Relaxed point defects in Zn2SnSiP4 (I-4)

Each is one defect in a periodic cell, named by the atoms that it adds and removes. Nearby atoms may have rearranged, and its site needn't be the most stable one. Unless it was free, the lattice is the bulk crystal's, which may come from another functional.

One interstitial H atom (HP24Si6Sn6Zn12, charge +1), relaxed in r2SCAN:
49
Lattice="2.756 -8.2679 -5.4499 2.756 8.2679 -5.4499 8.2679 -2.756 5.4499" pbc="T T T"
Zn 5.521 -0.004 -10.873
Zn 5.514 2.747 -8.154
Zn 5.5 -2.735 -8.148
Si 8.261 -0.008 -8.137
P 6.961 -4.08 -6.856
P 4.041 -1.404 -6.852
P 9.53 -1.394 -6.879
P 7.012 1.386 -6.878
P 4.026 4.113 -6.875
Sn 5.489 -5.515 -5.414
Zn 2.765 -2.763 -5.408
Zn 8.283 -2.762 -5.425
Sn 5.519 0.024 -5.422
Zn 8.258 2.74 -5.418
Zn 2.778 2.781 -5.402
Sn 5.51 5.519 -5.432
P 4.127 -4.017 -3.955
P 6.871 -1.52 -3.981
P 12.422 -1.504 -3.971
P 4.117 1.494 -3.959
P 9.669 1.485 -3.999
P 6.893 4.021 -3.977
P 4.129 7.002 -3.972
P 6.876 -7.001 -3.949
P 9.645 -4.004 -3.942
Zn 8.629 -0.362 -3
Zn 8.268 -5.52 -2.696
Si 5.513 -2.774 -2.671
Si 11.076 -2.784 -2.679
Zn 2.745 -0.006 -2.698
Si 11.04 2.739 -2.683
Si 5.422 2.859 -2.731
Zn 8.261 5.51 -2.708
H 7.402 0.909 -2.149
P 9.785 -6.871 -1.436
P 6.773 -4.16 -1.417
P 4.255 -1.369 -1.432
P 9.846 -1.434 -1.367
P 1.258 1.365 -1.43
P 9.776 4.146 -1.448
P 6.544 1.577 -1.234
Sn 8.307 -8.283 -0.01
Sn 8.26 -2.783 0.038
Zn 5.448 -0.064 0.107
Sn 8.325 2.822 0.081
P 9.653 -4.267 1.486
P 6.9 -1.27 1.484
P 9.662 1.258 1.485
Si 8.276 0.002 2.757

One interstitial H atom (HP24Si6Sn6Zn12, charge -1), loosely relaxed in r2SCAN:
49
Lattice="2.756 -8.2679 -5.4499 2.756 8.2679 -5.4499 8.2679 -2.756 5.4499" pbc="T T T"
Zn 5.523 -2.699 -8.22
P 6.988 -3.992 -6.895
P 4.023 -1.375 -6.935
P 9.552 -1.361 -6.931
P 7.037 1.414 -6.921
P 4.032 4.155 -6.912
Sn 5.555 -5.471 -5.5
Zn 2.781 -2.742 -5.45
Sn 5.533 0.017 -5.5
Zn 8.29 -2.698 -5.448
Zn 8.229 2.814 -5.398
Sn 5.569 5.477 -5.411
P 4.093 1.456 -4.104
P 6.919 -6.982 -4.017
P 4.139 -4.008 -4.001
P 9.657 -4.003 -4.023
P 6.891 -1.474 -4.009
P 12.413 -1.476 -4.015
P 9.664 1.512 -4.025
P 4.16 7.044 -4.038
P 6.785 3.91 -3.9
Zn 2.775 -0.001 -2.776
Zn 8.309 0.001 -2.772
Zn 8.218 5.439 -2.772
Si 5.536 -8.233 -2.743
Zn 2.76 -5.492 -2.734
Zn 8.268 -5.491 -2.736
Si 5.507 -2.733 -2.724
Si 11.032 -2.743 -2.741
Si 5.231 2.508 -2.444
P 9.796 -6.857 -1.477
P 6.762 -4.13 -1.457
P 9.767 -1.363 -1.485
P 1.283 1.398 -1.486
H 4.32 1.649 -1.52
P 9.786 4.163 -1.466
P 4.262 -1.355 -1.446
P 6.884 1.311 -1.43
Sn 8.29 -8.24 -0.036
Sn 8.27 -2.745 -0.016
Zn 0.026 0.039 -0.026
Zn 5.57 -0.001 0.009
Zn 11.032 0.02 -0.046
Sn 8.305 2.763 -0.017
P 9.65 -4.25 1.432
P 9.676 1.265 1.439
P 6.891 -1.291 1.477
Si 8.28 -5.5 2.715
Si 8.283 0.007 2.714

One interstitial S atom (P24SSi6Sn6Zn12, charge -2), loosely relaxed in r2SCAN:
49
Lattice="2.756 -8.2679 -5.4499 2.756 8.2679 -5.4499 8.2679 -2.756 5.4499" pbc="T T T"
Si 8.088 -0.029 -8.289
Zn 5.455 -2.834 -8.228
P 9.396 -1.263 -7.086
P 6.986 -4.135 -6.941
P 4.014 -1.484 -6.894
P 4.05 4.121 -6.866
P 7.07 1.355 -6.805
Zn 8.167 -2.65 -5.573
Sn 5.461 -5.495 -5.507
Sn 5.52 -0.072 -5.457
Zn 2.762 2.709 -5.458
Sn 5.535 5.481 -5.411
Sn 11.161 -0.454 -5.298
Zn 8.355 2.613 -5.313
P 10.342 -2.894 -4.826
P 6.73 -7.089 -4.097
P 4.011 6.935 -4.086
P 4.153 -3.993 -3.989
P 9.795 1.335 -3.992
P 4.138 1.45 -4.01
P 6.908 3.935 -3.981
P 6.92 -1.501 -3.941
P 12.825 -1.458 -3.681
S 9.819 -5.029 -3.145
Si 11.201 -2.743 -2.775
Si 5.513 -2.755 -2.706
Zn 2.731 -0.01 -2.739
Zn 8.325 -0.001 -2.682
Si 5.503 2.716 -2.717
Zn 8.193 5.514 -2.701
Zn 7.85 -5.895 -2.466
Zn 2.959 -5.392 -2.533
P 4.236 -1.374 -1.451
P 9.822 -1.445 -1.474
P 1.217 1.363 -1.496
P 9.779 4.091 -1.529
P 6.676 -4.165 -1.384
P 6.78 1.387 -1.42
P 9.632 -7.105 -1.338
Zn 10.959 -5.616 -0.04
Sn 8.292 -2.798 -0.034
Zn 5.515 -0.009 0.001
Zn 10.98 5.511 -0.035
Sn 8.198 2.878 0.062
P 9.678 -4.292 1.423
P 6.866 -1.313 1.425
P 9.615 1.21 1.385
Si 8.318 -5.56 2.704
Si 8.212 -0.003 2.7

One interstitial S atom (P24SSi6Sn6Zn12), relaxed in r2SCAN:
49
Lattice="2.756 -8.2679 -5.4499 2.756 8.2679 -5.4499 8.2679 -2.756 5.4499" pbc="T T T"
Si 8.239 0.029 -8.173
Zn 5.611 -2.715 -8.071
P 3.964 4.169 -6.968
P 4.096 -1.396 -6.858
P 9.517 -1.355 -6.916
P 6.992 1.424 -6.91
P 7.055 -4.091 -6.831
Sn 5.509 -5.51 -5.453
Zn 13.723 -2.762 -5.466
Zn 2.771 -2.741 -5.442
Zn 8.357 -2.738 -5.419
Sn 5.533 0.068 -5.405
P 6.771 4.253 -4.236
P 9.629 1.493 -4.069
P 3.993 1.569 -4.119
P 6.89 -6.986 -3.976
P 4.135 -4.005 -3.995
P 9.707 -4.031 -3.981
P 6.923 -1.492 -4.01
P 12.409 -1.485 -4.01
P 4.098 7.048 -4.01
Si 5.25 3.059 -3.044
Zn 8.486 -0.223 -2.781
Zn 2.714 0.072 -2.797
Zn 2.733 -5.493 -2.742
Zn 8.287 -5.487 -2.733
Si 11.122 -2.813 -2.705
Si 5.524 -2.723 -2.746
S 7.02 2.023 -2.652
Zn 8.184 5.473 -2.72
P 4.278 -1.243 -1.563
P 9.792 -6.858 -1.464
P 6.778 -4.105 -1.476
P 9.875 -1.471 -1.456
P 9.695 4.109 -1.453
P 1.258 1.348 -1.424
P 7.216 0.844 -0.962
Sn 2.672 -2.556 -0.204
Zn 10.949 0.077 -0.083
Sn 8.292 -8.253 -0.034
Zn 5.48 -5.444 -0.035
Sn 8.276 -2.742 -0.01
Zn 5.439 -0.121 0.148
Sn 8.419 2.679 0.18
P 9.633 -4.248 1.437
P 6.92 -1.329 1.547
P 9.801 1.24 1.62
Si 8.214 -5.499 2.679
Si 8.303 -0.002 2.767

One interstitial S atom (P24SSi6Sn6Zn12, charge -1, atomic moments summing to 0.4 μB), loosely relaxed in r2SCAN:
49
Lattice="2.756 -8.2679 -5.4499 2.756 8.2679 -5.4499 8.2679 -2.756 5.4499" pbc="T T T"
Zn 5.456 -2.809 -8.186
Si 8.203 -0.07 -8.186
P 6.977 -4.159 -6.91
P 4.02 -1.377 -6.921
P 9.52 -1.422 -6.95
P 7.038 1.357 -6.887
P 4.051 4.11 -6.891
Sn 5.478 -5.535 -5.467
Zn 8.168 -2.724 -5.516
Zn 2.765 8.235 -5.455
Sn 11.043 -0.158 -5.383
Sn 5.534 -0.042 -5.446
Zn 8.248 2.686 -5.361
Zn 2.766 2.76 -5.425
Sn 5.534 5.486 -5.436
P 10.115 -3.461 -4.447
P 6.779 -7.131 -4.051
P 4.165 -3.976 -4.022
P 6.93 -1.519 -3.97
P 9.704 1.446 -3.995
P 4.136 1.473 -4.03
P 6.882 3.973 -3.96
P 4.084 6.925 -3.999
P 12.64 -1.39 -3.925
S 9.746 -5.003 -3.065
Zn 2.757 -0.005 -2.758
Zn 2.889 -5.412 -2.675
Si 5.507 -2.738 -2.718
Si 11.209 -2.567 -2.7
Zn 8.304 -0.015 -2.732
Si 5.489 2.711 -2.718
Zn 8.308 5.459 -2.724
Zn 7.787 -5.831 -2.453
P 4.233 -1.365 -1.462
P 1.255 1.336 -1.48
P 6.73 1.278 -1.523
P 9.869 4.093 -1.534
P 9.718 -7.05 -1.367
P 6.639 -4.123 -1.368
P 9.807 -1.339 -1.446
Zn 11.014 -5.547 -0.068
Sn 8.309 -2.786 -0.052
Sn 8.292 2.705 -0.135
Zn 5.525 -0.038 0.004
P 9.705 -4.277 1.391
P 6.895 -1.312 1.423
P 9.627 1.224 1.433
Si 8.351 -5.535 2.686
Si 8.244 -0.037 2.716

One interstitial Li atom (LiP24Si6Sn6Zn12, charge -1), loosely relaxed in r2SCAN:
49
Lattice="2.756 -8.2679 -5.4499 2.756 8.2679 -5.4499 8.2679 -2.756 5.4499" pbc="T T T"
Zn 5.46 -2.853 -8.191
Si 8.236 -0.038 -8.167
Zn 5.449 2.71 -8.192
P 4.02 -1.388 -6.956
P 7 -4.117 -6.87
P 9.478 -1.42 -6.894
P 6.983 1.374 -6.926
P 3.959 4.11 -6.927
Zn 2.825 -2.787 -5.521
Sn 11 -0.028 -5.466
Sn 5.478 5.479 -5.48
Sn 5.531 -5.528 -5.439
Zn 8.23 -2.764 -5.381
Sn 5.477 0 -5.448
Zn 8.226 2.715 -5.418
P 6.898 -7.039 -3.979
P 4.123 -4.051 -3.997
P 12.345 -1.573 -4.023
P 6.885 -1.462 -3.961
P 4.139 1.513 -3.96
P 9.645 1.482 -4.014
P 6.846 3.996 -4.016
P 4.102 6.931 -3.983
P 9.531 -4.048 -3.923
Zn 2.759 -0.018 -2.754
Si 5.502 -2.762 -2.728
Si 10.935 -2.779 -2.704
Zn 8.25 0.06 -2.651
Si 5.529 2.763 -2.656
Zn 8.135 -5.457 -2.607
P 10.009 4.457 -1.927
P 9.794 -6.952 -1.463
P 4.236 -1.387 -1.476
P 6.7 -4.116 -1.366
P 9.751 -1.355 -1.423
P 1.304 1.251 -1.35
P 6.906 1.551 -1.345
Zn 5.517 0.022 -0.129
Sn 8.273 -2.751 0.044
Sn 8.693 3.177 0.026
Zn 10.993 5.421 0.024
Zn 10.993 0 0.059
Li 6.904 1.514 1.322
P 9.75 -4.288 1.354
P 6.865 -1.215 1.44
P 9.571 1.153 1.519
Si 8.314 -5.475 2.622
Zn 5.404 -2.703 2.608
Si 8.34 -0.145 2.815

One interstitial Li atom (LiP64Si16Sn16Zn32, charge +1), relaxed in r2SCAN:
129
Lattice="0 -11.0239 -10.8998 -11.0239 0 -10.8998 11.0239 0 -10.8998" pbc="T T T"
Si -2.733 -11.008 -29.952
Zn 0.003 -8.268 -29.966
P 1.502 -9.64 -28.706
Sn -5.509 -11.017 -27.234
Sn 0.004 -11.017 -27.248
Sn -0.003 -5.518 -27.248
P -1.389 -9.526 -25.797
P 4.124 -9.527 -25.799
P 1.391 -7.007 -25.797
Zn -2.757 -11.021 -24.519
Zn 2.728 -10.998 -24.539
Si 0.001 -8.267 -24.532
Zn -2.724 -5.539 -24.539
P 6.776 -9.652 -23.26
P -4.256 -9.649 -23.255
P 4.259 -6.886 -23.256
P 1.265 -4.139 -23.254
P 1.251 -9.647 -23.246
P -1.248 -6.889 -23.244
Zn -11.002 -11.014 -21.801
Zn -0.022 -11.011 -21.806
Zn 5.514 -10.986 -21.806
Sn -8.264 -8.268 -21.796
Sn -2.759 -8.271 -21.802
Sn 2.761 -8.263 -21.803
Sn 8.265 -8.266 -21.793
Zn -5.512 -5.547 -21.807
Zn 0.024 -5.523 -21.805
Sn -2.63 -2.753 -21.806
P -6.876 -9.765 -20.351
P 9.661 -9.768 -20.351
P -1.375 -9.758 -20.343
P 4.146 -9.765 -20.346
P -4.144 -6.768 -20.345
P 1.377 -6.776 -20.342
P 6.877 -6.768 -20.347
P -1.332 -4.273 -20.329
P 4.15 -4.254 -20.349
P 1.373 -1.258 -20.348
Si -8.265 -11.022 -19.079
Si 2.757 -11.019 -19.075
Zn -5.513 -8.272 -19.072
Zn 0.002 -8.268 -19.07
Zn 5.514 -8.263 -19.07
Si -8.289 -5.528 -19.052
Si -2.755 -5.516 -19.074
Si 2.764 -5.512 -19.078
Zn 0.023 -2.751 -19.058
Zn -5.51 -2.756 -18.996
P -4.014 -9.638 -17.806
P 1.5 -9.639 -17.803
P 7.007 -9.64 -17.803
P -7.004 -6.897 -17.803
P -1.496 -6.897 -17.804
P 4.016 -6.898 -17.805
P 9.528 -6.897 -17.808
P -4.011 -4.138 -17.795
P 1.509 -4.132 -17.799
P 7.013 -4.128 -17.807
P -1.492 -1.391 -17.799
P 4.016 -1.384 -17.809
Sn -5.516 -11.018 -16.361
Zn -8.271 -8.268 -16.352
Zn -2.756 -8.269 -16.356
Zn 2.757 -8.265 -16.354
Zn 8.275 -8.267 -16.354
Sn 0.001 -5.509 -16.351
Sn 5.519 -5.516 -16.361
Zn -8.262 -2.759 -16.352
Zn 2.759 -2.751 -16.358
Sn -5.514 -5.517 -16.335
Zn -2.761 -2.751 -16.35
P -1.386 -9.522 -14.902
P 4.12 -9.519 -14.895
P -4.119 -7.015 -14.897
P 1.386 -7.01 -14.901
P 6.903 -7.009 -14.901
P -6.9 -4.012 -14.896
P -1.399 -4.017 -14.905
P 4.122 -4.02 -14.907
P 9.639 -4.008 -14.898
P -4.123 -1.497 -14.895
P 1.387 -1.503 -14.9
P 6.903 -1.488 -14.906
Si 5.512 -2.755 -13.671
Zn -2.754 -11.015 -13.63
Si -5.512 -8.268 -13.63
Si 0 -8.267 -13.627
Si 5.515 -8.267 -13.63
Zn -8.263 -5.512 -13.619
Zn -2.759 -5.513 -13.618
Zn 2.757 -5.518 -13.631
Si -11 -2.759 -13.64
Si -5.512 -2.756 -13.625
Si -0.02 -2.753 -13.64
Zn -8.262 -0.001 -13.618
P 1.267 -9.646 -12.358
P -1.264 -6.89 -12.354
P 4.252 -6.882 -12.361
P 1.227 -4.165 -12.383
P -4.254 -4.141 -12.356
P 6.8 -4.126 -12.362
P -6.767 -1.373 -12.354
P -1.262 -1.372 -12.355
P 4.227 -1.387 -12.36
P 9.802 -1.347 -12.384
Zn -5.511 -5.51 -10.905
Zn -0.019 -5.52 -10.9
Sn -8.26 -2.756 -10.898
Sn -2.763 -2.754 -10.901
Sn 2.633 -2.759 -10.903
Zn -5.511 0 -10.906
Li 5.515 -2.753 -10.786
P 1.366 -6.766 -9.452
P -1.372 -4.251 -9.451
P 4.109 -4.248 -9.452
P 6.917 -1.263 -9.452
P -4.148 -1.256 -9.449
P 1.332 -1.236 -9.428
Si -2.756 -5.512 -8.179
Zn -5.509 -2.756 -8.173
Zn -0.022 -2.76 -8.159
Si -2.761 0 -8.179
P 1.493 -4.122 -6.9
P -1.506 -1.38 -6.899
P 4.014 -1.374 -6.896
Zn -2.757 -2.759 -5.456
Sn 0 0 -5.452
P 1.401 -1.494 -4.008

One interstitial Ag atom (AgP24Si6Sn6Zn12, charge -1), loosely relaxed in r2SCAN:
49
Lattice="2.756 -8.2679 -5.4499 2.756 8.2679 -5.4499 8.2679 -2.756 5.4499" pbc="T T T"
Si 8.225 -0.047 -8.192
Zn 5.49 2.721 -8.208
Zn 5.535 -2.836 -8.104
P 3.993 4.107 -6.962
P 7.045 -4.203 -6.886
P 4.009 -1.406 -6.917
P 9.526 -1.412 -6.943
P 6.968 1.339 -6.921
Sn 5.47 -5.54 -5.471
Zn 8.201 -2.648 -5.491
Sn 11.005 -0.011 -5.472
Sn 5.479 5.474 -5.492
Sn 5.439 -0.003 -5.437
Zn 8.18 2.716 -5.427
P 12.407 -1.515 -4.056
P 4.011 1.504 -4.091
P 6.847 -7.061 -4.025
P 4.101 -4.04 -4.024
P 6.838 -1.488 -4.006
P 9.617 1.471 -4.034
P 6.815 3.973 -4.007
P 4.089 6.95 -4.015
P 9.199 -3.64 -3.575
Zn 2.722 -0.029 -2.799
Si 5.444 2.641 -2.789
Zn 8.247 5.458 -2.779
Si 5.472 -2.782 -2.735
Si 11.033 -2.758 -2.73
Zn 8.28 -0.021 -2.724
Zn 8.15 -5.582 -2.637
P 6.731 1.333 -1.564
P 9.81 4.141 -1.582
P 9.755 -6.913 -1.483
P 4.2 -1.391 -1.494
P 1.264 1.34 -1.488
P 6.655 -4.169 -1.398
P 9.768 -1.353 -1.448
Zn 5.502 -0.016 -0.082
Zn 10.97 0.037 -0.06
Zn 11.022 -5.528 -0.041
Sn 8.241 -2.757 -0.04
Ag 6.444 3.006 0.106
Sn 8.994 3.417 0.731
P 9.643 -4.28 1.373
P 6.841 -1.276 1.42
P 9.708 1.143 1.523
Si 8.264 -5.516 2.661
Si 8.253 -0.041 2.702
Zn 8.302 -2.759 5.379

One interstitial Ag atom (AgP24Si6Sn6Zn12, atomic moments summing to 0.5 μB), loosely relaxed in r2SCAN:
49
Lattice="2.756 -8.2679 -5.4499 2.756 8.2679 -5.4499 8.2679 -2.756 5.4499" pbc="T T T"
Si 8.239 -0.039 -8.18
Zn 5.497 2.737 -8.192
Zn 5.532 -2.775 -8.138
P 7.029 -4.194 -6.902
P 4.022 -1.399 -6.902
P 9.525 -1.415 -6.931
P 6.986 1.356 -6.923
P 3.991 4.112 -6.942
Sn 5.449 -5.534 -5.469
Zn 8.214 -2.652 -5.452
Sn 11.014 -0.023 -5.468
Sn 5.49 5.478 -5.487
Sn 5.477 0.004 -5.448
Zn 8.208 2.724 -5.44
P 4.029 1.482 -4.079
P 6.853 -7.043 -4.022
P 4.099 -4.028 -4.013
P 6.848 -1.48 -3.989
P 12.415 -1.513 -4.026
P 9.636 1.479 -4.042
P 6.833 3.974 -4.019
P 4.113 6.965 -4.018
P 9.409 -3.746 -3.673
Zn 2.714 -0.026 -2.78
Zn 8.326 -0.028 -2.758
Si 5.462 2.646 -2.805
Zn 8.227 5.473 -2.787
Si 5.472 -2.765 -2.732
Si 11.063 -2.697 -2.653
Zn 8.163 -5.558 -2.621
P 6.757 1.302 -1.599
P 9.803 4.169 -1.574
P 9.753 -6.901 -1.464
P 4.197 -1.384 -1.489
P 1.242 1.34 -1.478
P 6.683 -4.143 -1.417
P 9.763 -1.337 -1.418
Zn 5.499 -0.018 -0.084
Zn 11.018 -5.516 -0.02
Sn 8.24 -2.754 -0.02
Zn 0.02 -0.02 -0.037
Zn 10.99 0.045 -0.028
Ag 6.184 2.906 0.059
Sn 8.777 3.228 0.513
P 9.633 -4.271 1.395
P 6.841 -1.263 1.42
P 9.705 1.169 1.546
Si 8.266 -5.525 2.676
Si 8.233 -0.035 2.722

One interstitial Ag atom (AgP64Si16Sn16Zn32, charge +1), relaxed in r2SCAN:
129
Lattice="0 -11.0239 -10.8998 -11.0239 0 -10.8998 11.0239 0 -10.8998" pbc="T T T"
Zn 0.001 -8.275 -29.954
Si -2.697 -10.982 -29.919
P 1.503 -9.644 -28.697
Sn -5.506 -11.021 -27.238
Zn -2.75 -8.266 -27.242
Zn 2.75 -8.278 -27.238
Sn -0.014 -5.523 -27.235
P -1.387 -9.529 -25.791
P 4.125 -9.534 -25.793
P 1.388 -7.012 -25.79
Zn 2.69 -10.973 -24.553
Zn -2.693 -5.571 -24.552
Si 0 -8.271 -24.525
Zn 2.762 -5.517 -24.517
P -4.259 -9.652 -23.257
P 6.784 -9.657 -23.268
P 4.261 -6.892 -23.255
P 1.266 -4.142 -23.254
P 1.243 -9.646 -23.236
P -1.243 -6.898 -23.235
Zn -10.996 -11.005 -21.8
Zn -0.028 -11.017 -21.806
Zn 5.526 -10.979 -21.81
Sn -2.766 -8.274 -21.8
Sn 2.766 -8.269 -21.8
Sn 8.268 -8.277 -21.79
Zn -5.524 -5.564 -21.812
Zn 0.027 -5.526 -21.803
Sn -2.595 -2.736 -21.802
P -6.879 -9.766 -20.356
P -1.377 -9.761 -20.345
P 4.148 -9.778 -20.349
P 9.679 -9.759 -20.341
P -4.148 -6.765 -20.349
P 1.38 -6.781 -20.344
P 6.878 -6.775 -20.349
P -1.325 -4.279 -20.326
P 4.149 -4.258 -20.35
P 1.371 -1.258 -20.349
Si -8.267 -11.022 -19.081
Zn -5.518 -8.271 -19.077
Zn 0.001 -8.271 -19.073
Zn 5.516 -8.272 -19.073
Si -2.755 -5.519 -19.08
Si 2.763 -5.516 -19.079
Si 8.268 -5.52 -19.079
Zn 0.022 -2.751 -19.056
Si -8.332 -5.567 -19.016
Zn -5.512 -2.764 -18.964
P -4.016 -9.635 -17.814
P 1.5 -9.644 -17.809
P 7.013 -9.631 -17.79
P -7.014 -6.918 -17.79
P -1.498 -6.9 -17.81
P 4.015 -6.908 -17.812
P 9.524 -6.902 -17.8
P -4.011 -4.146 -17.798
P 1.507 -4.135 -17.802
P 7.013 -4.132 -17.811
P -1.48 -1.389 -17.783
P 4.014 -1.385 -17.813
Sn -5.519 -11.014 -16.371
Zn -2.756 -8.271 -16.36
Zn 2.755 -8.271 -16.358
Sn -0.002 -5.514 -16.356
Sn 5.519 -5.526 -16.371
Zn -8.261 -2.766 -16.354
Zn -2.765 -2.755 -16.354
Zn 2.756 -2.752 -16.365
Sn -5.52 -5.526 -16.338
Sn 0.012 0.001 -16.336
P -1.385 -9.527 -14.909
P 4.119 -9.524 -14.9
P -4.12 -7.019 -14.9
P 1.383 -7.016 -14.909
P 6.899 -7.01 -14.898
P -6.9 -4.017 -14.898
P -1.405 -4.021 -14.913
P 4.119 -4.032 -14.929
P 9.634 -4.006 -14.892
P -4.125 -1.502 -14.897
P 1.388 -1.514 -14.894
P 6.906 -1.483 -14.929
Si 5.512 -2.758 -13.713
Zn -2.751 -11.018 -13.641
Si -5.51 -8.273 -13.629
Si -0.002 -8.272 -13.632
Si 5.51 -8.273 -13.632
Zn -2.759 -5.518 -13.621
Zn 2.753 -5.524 -13.644
Si -10.996 -2.758 -13.641
Si -5.512 -2.761 -13.625
Si -0.028 -2.764 -13.643
Zn -8.264 -0.004 -13.623
Zn -2.76 -0.002 -13.62
P 1.27 -9.644 -12.363
P -1.269 -6.899 -12.358
P 4.244 -6.885 -12.371
P 1.207 -4.19 -12.398
P -4.254 -4.147 -12.357
P 6.835 -4.135 -12.416
P -6.77 -1.376 -12.357
P -1.265 -1.379 -12.358
P 4.187 -1.382 -12.418
P 9.818 -1.332 -12.396
Sn 2.754 -8.265 -10.894
Zn -5.51 -5.515 -10.905
Zn -0.027 -5.536 -10.899
Sn -8.261 -2.758 -10.898
Sn -2.765 -2.761 -10.9
Sn 2.59 -2.786 -10.901
Zn -5.514 -0.004 -10.908
Ag 5.497 -2.762 -10.736
P -1.373 -4.258 -9.451
P -4.148 -1.258 -9.451
P 1.343 -6.787 -9.441
P 4.033 -4.318 -9.419
P 1.322 -1.238 -9.425
P 6.986 -1.207 -9.424
Zn -5.51 -2.759 -8.175
Zn -0.023 -2.769 -8.155
Si -2.763 -0.002 -8.181
Si 2.756 -0.002 -8.18
P 1.478 -4.134 -6.883
P -1.507 -1.383 -6.903
P 4.011 -1.378 -6.899
Zn -2.755 -2.764 -5.463
Sn 0.001 -0.005 -5.456
P 1.403 -1.499 -4.014

One interstitial Al atom (AlP24Si6Sn6Zn12, charge +3), loosely relaxed in r2SCAN:
49
Lattice="2.756 -8.2679 -5.4499 2.756 8.2679 -5.4499 8.2679 -2.756 5.4499" pbc="T T T"
Zn 5.624 -2.728 -8.159
Si 8.245 -0.021 -8.153
Zn 5.497 2.784 -8.145
P 6.983 -4.164 -6.873
P 9.527 -1.421 -6.907
P 4.012 -1.281 -6.858
P 6.995 1.386 -6.91
P 4.009 4.15 -6.9
Zn 8.191 -2.74 -5.487
Zn 2.842 2.739 -5.485
Sn 5.487 -5.565 -5.441
Zn 13.767 -2.749 -5.434
Zn 8.232 2.764 -5.449
Zn 2.754 -2.8 -5.327
Sn 10.879 -0.035 -5.346
Sn 5.614 0.054 -5.339
P 6.873 -7.073 -4.013
P 4.153 -4.054 -3.979
P 9.728 -4.04 -3.962
P 6.926 -1.53 -3.953
P 12.431 -1.442 -4.007
P 4.095 1.483 -3.976
P 9.584 1.538 -3.967
P 6.861 4.009 -4.006
P 4.121 7.022 -4.014
Zn 8.237 5.479 -2.759
Zn 8.121 -5.576 -2.722
Al 11.013 -5.523 -2.666
Si 5.509 -2.774 -2.703
Si 11.049 -2.607 -2.696
Zn 2.768 -0.058 -2.736
Zn 8.251 0.012 -2.711
Si 5.482 2.768 -2.739
P 4.257 -1.385 -1.458
P 1.281 1.296 -1.461
P 6.692 1.335 -1.486
P 9.795 4.19 -1.491
P 9.745 -7.015 -1.427
P 6.76 -4.163 -1.442
P 9.728 -1.319 -1.42
Sn 8.259 2.749 -0.228
Sn 8.263 -2.785 -0.012
Sn 2.753 -2.746 -0.006
Zn 5.497 -0.036 0.004
P 9.639 -4.262 1.447
P 6.846 -1.323 1.417
P 9.549 1.265 1.483
Si 8.268 -5.51 2.724
Si 8.23 -0.172 2.731

One interstitial Al atom (AlP24Si6Sn6Zn12, charge +1), relaxed in r2SCAN:
49
Lattice="2.756 -8.2679 -5.4499 2.756 8.2679 -5.4499 8.2679 -2.756 5.4499" pbc="T T T"
Zn 5.502 -0.019 -10.861
Zn 5.516 2.746 -8.162
Zn 5.641 -2.749 -8.15
Si 8.267 -0.007 -8.142
P 7.016 -4.155 -6.894
P 4.014 -1.368 -6.892
P 9.532 -1.402 -6.899
P 7.017 1.389 -6.887
P 4.032 4.158 -6.936
Sn 5.503 -5.535 -5.456
Zn 8.236 -2.737 -5.488
Zn 2.814 2.788 -5.505
Zn 2.787 -2.792 -5.359
Sn 5.554 0.034 -5.393
Sn 10.966 -0.027 -5.365
Zn 8.257 2.762 -5.429
P 6.873 -7.037 -4.005
P 4.154 -4.051 -3.967
P 9.67 -4.01 -3.981
P 6.913 -1.516 -3.995
P 12.41 -1.503 -3.969
P 4.091 1.51 -4.02
P 9.609 1.522 -3.962
P 6.879 4.026 -4.009
P 4.147 7.012 -3.999
Al 11.026 -5.524 -2.796
Si 5.482 2.768 -2.759
Zn 8.135 -5.533 -2.712
Si 5.516 -2.749 -2.712
Si 11.009 -2.658 -2.678
Zn 2.763 -0.015 -2.73
Zn 8.241 0.007 -2.73
P 9.835 4.219 -1.56
P 9.773 -6.922 -1.455
P 4.268 -1.352 -1.472
P 6.692 1.343 -1.518
P 6.752 -4.131 -1.437
P 9.737 -1.298 -1.435
P 1.269 1.306 -1.432
Sn 8.288 2.776 -0.276
Sn 8.278 -2.755 -0.011
Sn 2.768 -2.734 -0.026
Zn 5.509 0.005 0.012
P 9.676 -4.251 1.425
P 6.884 -1.263 1.424
P 9.628 1.258 1.449
Si 8.295 -5.493 2.686
Zn 5.497 -2.731 2.672
Si 8.28 -0.097 2.747

One interstitial Al atom (AlP24Si6Sn6Zn12, charge +2, atomic moments summing to 0.5 μB), relaxed in r2SCAN:
49
Lattice="2.756 -8.2679 -5.4499 2.756 8.2679 -5.4499 8.2679 -2.756 5.4499" pbc="T T T"
Zn 5.497 -0.012 -10.869
Zn 5.623 -2.745 -8.157
Zn 5.5 2.757 -8.157
Si 8.247 -0.017 -8.141
P 6.989 -4.162 -6.879
P 9.512 -1.419 -6.894
P 4.01 -1.329 -6.86
P 7.002 1.389 -6.893
P 4.013 4.139 -6.914
Zn 8.203 -2.747 -5.476
Zn 2.821 2.75 -5.485
Sn 5.489 -5.556 -5.444
Sn 5.583 0.041 -5.362
Sn 10.915 -0.043 -5.354
Zn 8.246 2.763 -5.434
Zn 2.762 -2.8 -5.332
P 6.866 -7.06 -4.003
P 4.15 -4.058 -3.967
P 9.696 -4.027 -3.972
P 6.913 -1.526 -3.966
P 12.412 -1.482 -3.986
P 4.095 1.489 -3.992
P 9.595 1.523 -3.963
P 6.862 4.011 -4.002
P 4.131 7.01 -4.004
Zn 8.23 5.5 -2.753
Zn 8.128 -5.554 -2.724
Al 11.017 -5.528 -2.718
Si 5.507 -2.767 -2.701
Si 11.025 -2.641 -2.679
Zn 2.762 -0.04 -2.73
Zn 8.246 0.005 -2.717
Si 5.478 2.763 -2.738
P 4.257 -1.372 -1.459
P 6.689 1.33 -1.495
P 9.804 4.195 -1.515
P 9.746 -6.97 -1.432
P 6.756 -4.153 -1.439
P 9.725 -1.319 -1.42
P 1.269 1.297 -1.443
Sn 8.266 2.753 -0.238
Sn 8.261 -2.775 -0.001
Sn 2.753 -2.749 -0.015
Zn 5.498 -0.022 0.016
P 9.649 -4.261 1.446
P 6.854 -1.302 1.434
P 9.587 1.25 1.467
Si 8.274 -5.509 2.716
Si 8.246 -0.137 2.746
